Relaxed structures from a DFT study of gaseous Rh(MeCp)(cod); name: (1,5-cyclooctadiene)(methylcyclopentadienyl)rhodium

They can include metastable forms and fragments. An ion may have rearranged or come apart. Learned potentials proposed many of the starting structures.

The neutral form of Rh(MeCp)(cod) (14 C, 19 H and 1 Rh atoms, singlet), relaxed in ωB97X-D3(BJ):
34
pbc="F F F"
Rh 0.155 -0.076 -0.556
C -0.263 1.158 -2.401
C 0.853 1.719 -1.717
C 0.966 3.12 -1.19
C 1.919 0.745 -1.739
C 1.453 -0.417 -2.389
C 0.079 -0.186 -2.748
H -1.213 1.656 -2.592
H 1.606 3.157 -0.295
H -0.021 3.523 -0.922
H 1.412 3.787 -1.946
H 2.912 0.893 -1.313
H 2.015 -1.335 -2.557
H -0.565 -0.892 -3.276
C -1.691 0.637 1.708
C -2.185 -0.756 1.291
C -1.51 -1.227 0.005
C -0.34 -2.033 -0.004
C 0.41 -2.482 1.238
C 0.69 -1.314 2.195
C 0.82 0.008 1.442
C -0.268 0.898 1.247
H -1.785 0.786 2.801
H -2.332 1.399 1.236
H -2.009 -1.493 2.09
H -3.276 -0.735 1.143
H -2.175 -1.326 -0.86
H -0.208 -2.693 -0.87
H 1.369 -2.908 0.905
H -0.132 -3.3 1.751
H 1.618 -1.507 2.756
H -0.103 -1.227 2.955
H 1.82 0.458 1.461
H -0.019 1.962 1.149

The cation of Rh(MeCp)(cod) (14 C, 19 H and 1 Rh atoms, charge +1, doublet), relaxed in ωB97X-D3(BJ):
34
pbc="F F F"
Rh 0.083 -0.246 -0.718
C -0.154 1.018 -2.483
C 0.814 1.669 -1.632
C 0.704 3.05 -1.067
C 1.904 0.771 -1.48
C 1.622 -0.421 -2.239
C 0.387 -0.226 -2.925
H -1.099 1.456 -2.804
H 1.219 3.133 -0.099
H -0.346 3.353 -0.945
H 1.174 3.766 -1.761
H 2.798 0.955 -0.884
H 2.283 -1.281 -2.343
H -0.099 -0.939 -3.592
C 1.025 -0.175 2.158
C -0.384 0.425 2.287
C -1.033 0.746 0.95
C -1.89 -0.092 0.251
C -2.25 -1.514 0.623
C -1.09 -2.336 1.218
C 0.251 -2.058 0.559
C 1.185 -1.132 0.998
H 1.315 -0.686 3.093
H 1.755 0.637 2.019
H -1.045 -0.239 2.86
H -0.319 1.356 2.87
H -1.05 1.803 0.669
H -2.536 0.372 -0.503
H -2.621 -2.012 -0.286
H -3.103 -1.499 1.325
H -1.319 -3.404 1.09
H -1.006 -2.175 2.3
H 0.609 -2.815 -0.149
H 2.212 -1.26 0.639

The anion of Rh(MeCp)(cod) (14 C, 19 H and 1 Rh atoms, charge -1, doublet), relaxed in ωB97X-D3(BJ):
34
pbc="F F F"
Rh 0.151 0.436 -0.25
C 1.967 0.852 -1.821
C 0.879 0.158 -2.434
C 0.908 -1.247 -2.971
C -0.195 1.092 -2.566
C 0.263 2.369 -2.108
C 1.585 2.221 -1.647
H 2.949 0.425 -1.605
H -0.083 -1.723 -2.891
H 1.62 -1.869 -2.406
H 1.209 -1.277 -4.035
H -1.163 0.882 -3.027
H -0.342 3.278 -2.047
H 2.191 2.996 -1.17
C 0.973 -1.404 1.99
C 0.468 -0.148 2.734
C 0.182 1.02 1.791
C -1.106 1.264 1.238
C -2.317 0.373 1.468
C -2.024 -1.126 1.237
C -0.92 -1.366 0.21
C 0.444 -1.514 0.569
H 0.746 -2.315 2.585
H 2.074 -1.351 1.921
H -0.438 -0.389 3.316
H 1.222 0.157 3.482
H 0.834 1.895 1.925
H -1.356 2.307 0.996
H -3.093 0.693 0.751
H -2.753 0.523 2.48
H -2.951 -1.628 0.906
H -1.756 -1.612 2.192
H -1.245 -1.854 -0.718
H 1.074 -2.119 -0.097
